Relaxed crystal structures

Y5Ir19P12 (P-62m), relaxed in r2SCAN:
{"group": "P-62m", "cell": {"a": 12.623, "c": 3.965}, "sites": [["Y", "2c", "1/3", "2/3", 0], ["Y", "3g", 0.1828, 0, 0.5], ["Ir", "1a", 0, 0, 0], ["Ir", "3f", 0.5346, 0, 0], ["Ir", "3g", 0.7138, 0, 0.5], ["Ir", "6j", 0.1808, 0.8054, 0], ["Ir", "6k", 0.1332, 0.4938, 0.5], ["P", "3f", 0.3559, 0, 0], ["P", "3f", 0.8216, 0, 0], ["P", "6k", 0.1709, 0.6882, 0.5]]}

La5Ir19P12 (P-62m), relaxed in PBEsol:
{"group": "P-62m", "cell": {"a": 12.709, "c": 3.993}, "sites": [["La", "2c", "1/3", "2/3", 0], ["La", "3g", 0.1856, 0, 0.5], ["Ir", "1a", 0, 0, 0], ["Ir", "3f", 0.5403, 0, 0], ["Ir", "3g", 0.7133, 0, 0.5], ["Ir", "6j", 0.1807, 0.8007, 0], ["Ir", "6k", 0.1279, 0.4907, 0.5], ["P", "3f", 0.3625, 0, 0], ["P", "3f", 0.8183, 0, 0], ["P", "6k", 0.1705, 0.6892, 0.5]]}

NiIrP (Pnma), relaxed in r2SCAN:
{"group": "Pnma", "cell": {"a": 6.042, "b": 3.536, "c": 7.154}, "sites": [["Ir", "4c", 0.8647, 0.25, 0.0957], ["Ni", "4c", 0.9838, 0.25, 0.6357], ["P", "4c", 0.2517, 0.25, 0.1044]]}

Ca4Ir8P7 (P21/m), relaxed in r2SCAN:
{"group": "P2_1/m", "cell": {"a": 12.552, "b": 3.948, "c": 13.075, "beta": 98.96}, "sites": [["Ca", "2e", 0.0146, 0.25, 0.2086], ["Ca", "2e", 0.6032, 0.25, 0.7083], ["Ca", "2e", 0.7141, 0.25, 0.0653], ["Ca", "2e", 0.7835, 0.25, 0.394], ["Ir", "2e", 0.0539, 0.25, 0.4516], ["Ir", "2e", 0.1628, 0.25, 0.7731], ["Ir", "2e", 0.2291, 0.25, 0.1045], ["Ir", "2e", 0.417, 0.25, 0.501], ["Ir", "2e", 0.4859, 0.25, 0.9249], ["Ir", "2e", 0.562, 0.25, 0.2264], ["Ir", "2e", 0.8389, 0.25, 0.6418], ["Ir", "2e", 0.9231, 0.25, 0.9726], ["P", "2e", 0.0284, 0.25, 0.6282], ["P", "2e", 0.1105, 0.25, 0.938], ["P", "2e", 0.2416, 0.25, 0.4206], ["P", "2e", 0.3444, 0.25, 0.7813], ["P", "2e", 0.4091, 0.25, 0.088], ["P", "2e", 0.5562, 0.25, 0.4007], ["P", "2e", 0.8098, 0.25, 0.8118]]}
